Relaxed crystal structures

RbB2PO6 (I41/acd), relaxed in r2SCAN:
{"group": "I4_1/acd", "origin": 2, "cell": {"a": 12.249, "c": 12.437}, "sites": [["Rb", "16f", 0.3702, 0.6202, 0.125], ["P", "16f", 0.1573, 0.4073, 0.125], ["B", "32g", 0.1152, 0.1697, 0.4098], ["O", "32g", 0.1074, 0.3471, 0.2211], ["O", "32g", 0.2192, 0.1076, 0.3781], ["O", "32g", 0.3688, 0.2165, 0.0968]]}

RbB2PO6 (I-42d), relaxed in r2SCAN:
{"group": "I-42d", "cell": {"a": 12.166, "c": 12.192}, "sites": [["Rb", "16e", 0.1124, 0.1411, 0.2608], ["B", "16e", 0.0782, 0.6185, 0.2224], ["B", "16e", 0.0863, 0.115, 0.5364], ["P", "16e", 0.1574, 0.1664, 0.7497], ["O", "16e", 0.0163, 0.6408, 0.76], ["O", "16e", 0.0369, 0.1223, 0.0429], ["O", "16e", 0.0768, 0.123, 0.6629], ["O", "16e", 0.1083, 0.1345, 0.8604], ["O", "16e", 0.1174, 0.729, 0.2714], ["O", "16e", 0.1684, 0.2077, 0.5055]]}

CsB2PO6 (C2/c), relaxed in r2SCAN:
{"group": "C2/c", "cell": {"a": 15.091, "b": 4.454, "c": 19.21, "beta": 117.26}, "sites": [["Cs", "4b", 0, 0.5, 0], ["Cs", "4e", 0, 0.511, 0.25], ["P", "8f", 0.3611, 0.5439, 0.0719], ["B", "8f", 0.2584, 0.0507, 0.0849], ["B", "8f", 0.2484, 0.0585, 0.2163], ["O", "8f", 0.2868, 0.3693, 0.0914], ["O", "8f", 0.3376, 0.8822, 0.0762], ["O", "8f", 0.1606, 1.015, 0.0148], ["O", "8f", 0.2497, 0.9466, 0.1516], ["O", "8f", 0.4686, 0.4844, 0.1241], ["O", "8f", 0.2479, 0.3657, 0.2263]]}

CsB2PO6 (Pna21), no spin, relaxed in r2SCAN:
{"group": "Pna2_1", "cell": {"a": 15.151, "b": 7.789, "c": 4.555}, "sites": [["Cs", "4a", 0.0798, 0.3601, 0.89], ["P", "4a", 0.2099, 0.6563, 0.3969], ["B", "4a", 0.1895, 0.8512, 0.8942], ["B", "4a", 0.0326, 0.9461, 0.9423], ["O", "4a", 0.2205, 0.8163, 0.1946], ["O", "4a", 0.2355, 0.7268, 0.7053], ["O", "4a", 0.2127, 0.0326, 0.818], ["O", "4a", 0.0953, 0.836, 0.8528], ["O", "4a", 0.1219, 0.5716, 0.3811], ["O", "4a", 0.025, 0.9802, 0.2424]]}

CsB2PO6 (Pna21), relaxed in r2SCAN:
{"group": "Pna2_1", "cell": {"a": 9.663, "b": 13.465, "c": 4.466}, "sites": [["Cs", "4a", 0.2571, 0.3038, 0.99], ["P", "4a", 0.0625, 0.1133, 0.5256], ["B", "4a", 0.1651, 0.0159, 0.0298], ["B", "4a", 0.4338, 1.0001, 0.0392], ["O", "4a", 0.1592, 0.0424, 0.349], ["O", "4a", 0.0992, 0.0975, 0.8619], ["O", "4a", 0.0904, 0.9212, -0.0225], ["O", "4a", 0.3039, 0.9996, 0.9298], ["O", "4a", 0.0723, 0.2206, 0.4512], ["O", "4a", 0.455, 0.9962, 0.3456]]}

RbB2PO6 (Pna21), no spin, relaxed in r2SCAN:
{"group": "Pna2_1", "cell": {"a": 9.647, "b": 12.416, "c": 4.451}, "sites": [["Rb", "4a", 0.2477, 0.3134, 0.99], ["P", "4a", 0.0637, 0.1223, 0.5268], ["B", "4a", 0.1643, 0.0145, 0.0305], ["B", "4a", 0.4338, 0.9993, 0.0403], ["O", "4a", 0.1568, 0.0416, 0.3519], ["O", "4a", 0.0971, 0.1029, 0.8651], ["O", "4a", 0.0913, 0.9105, -0.0239], ["O", "4a", 0.3036, 0.9988, 0.9303], ["O", "4a", 0.0824, 0.2378, 0.4538], ["O", "4a", 0.4546, 0.9942, 0.3473]]}

RbB2PO6 (Pna21), relaxed in r2SCAN:
{"group": "Pna2_1", "cell": {"a": 9.646, "b": 12.416, "c": 4.451}, "sites": [["Rb", "4a", 0.2478, 0.3134, 0.99], ["P", "4a", 0.0636, 0.1223, 0.5268], ["B", "4a", 0.1643, 0.0145, 0.0304], ["B", "4a", 0.4338, 0.9993, 0.0402], ["O", "4a", 0.1568, 0.0416, 0.3519], ["O", "4a", 0.097, 0.1029, 0.8651], ["O", "4a", 0.0914, 0.9105, 0.976], ["O", "4a", 0.3036, 0.9989, 0.9302], ["O", "4a", 0.0823, 0.2378, 0.4536], ["O", "4a", 0.4546, 0.9942, 0.3473]]}

RbB2AsO6 (Pna21), relaxed in r2SCAN:
{"group": "Pna2_1", "cell": {"a": 9.827, "b": 12.896, "c": 4.516}, "sites": [["Rb", "4a", 0.2384, 0.3195, 0.99], ["As", "4a", 0.0669, 0.1198, 0.5299], ["B", "4a", 0.1699, 0.0108, 0.0359], ["B", "4a", 0.4349, 0.9993, 0.0308], ["O", "4a", 0.1668, 0.0301, 0.3571], ["O", "4a", 0.0989, 0.0992, 0.8984], ["O", "4a", 0.1013, 0.9098, 0.97], ["O", "4a", 0.3062, 0.9986, 0.9273], ["O", "4a", 0.0916, 0.2425, 0.4615], ["O", "4a", 0.4577, 0.995, 0.3338]]}

CsB2AsO6 (Pna21), relaxed in r2SCAN:
{"group": "Pna2_1", "cell": {"a": 15.439, "b": 8.007, "c": 4.606}, "sites": [["Cs", "4a", 0.0803, 0.355, 0.89], ["As", "4a", 0.2062, 0.6672, 0.4007], ["B", "4a", 0.1884, 0.8671, 0.8979], ["B", "4a", 0.0325, 0.9495, 0.9296], ["O", "4a", 0.2168, 0.8462, 0.2004], ["O", "4a", 0.2371, 0.7406, 0.733], ["O", "4a", 0.2076, 0.0432, 0.8091], ["O", "4a", 0.0963, 0.8458, 0.8452], ["O", "4a", 0.113, 0.5694, 0.3808], ["O", "4a", 0.023, 0.9803, 0.2271]]}

CsB2AsO6 (Pna21), relaxed in r2SCAN:
{"group": "Pna2_1", "cell": {"a": 9.846, "b": 13.986, "c": 4.532}, "sites": [["Cs", "4a", 0.2454, 0.3114, 0.99], ["As", "4a", 0.0674, 0.1103, 0.5322], ["B", "4a", 0.1706, 0.0109, 0.0383], ["B", "4a", 0.435, -0.0005, 0.0325], ["O", "4a", 0.169, 0.0294, 0.3581], ["O", "4a", 0.1018, 0.0931, 0.8989], ["O", "4a", 0.0996, 0.9192, 0.9728], ["O", "4a", 0.3065, 0.9976, 0.9303], ["O", "4a", 0.0851, 0.224, 0.461], ["O", "4a", 0.4583, 0.9964, 0.3345]]}

RbB2AsO6 (I-42d), relaxed in r2SCAN:
{"group": "I-42d", "cell": {"a": 12.397, "c": 12.378}, "sites": [["Rb", "16e", 0.1068, 0.1436, 0.2589], ["B", "16e", 0.0794, 0.6155, 0.2261], ["B", "16e", 0.0867, 0.109, 0.5366], ["As", "16e", 0.1586, 0.1704, 0.748], ["O", "16e", 0.0079, 0.6365, 0.7698], ["O", "16e", 0.0327, 0.1189, 0.0455], ["O", "16e", 0.0664, 0.1226, 0.6599], ["O", "16e", 0.1077, 0.1447, 0.871], ["O", "16e", 0.1136, 0.7219, 0.2821], ["O", "16e", 0.175, 0.1941, 0.5094]]}

RbB2AsO6 (R-3), relaxed in r2SCAN:
{"group": "R-3", "cell": {"a": 4.691, "c": 19.298}, "sites": [["Rb", "3a", 0, 0, 0], ["As", "3b", 0, 0, 0.5], ["B", "6c", 0, 0, 0.2166], ["O", "18f", 0.015, 0.4092, 0.8884]]}
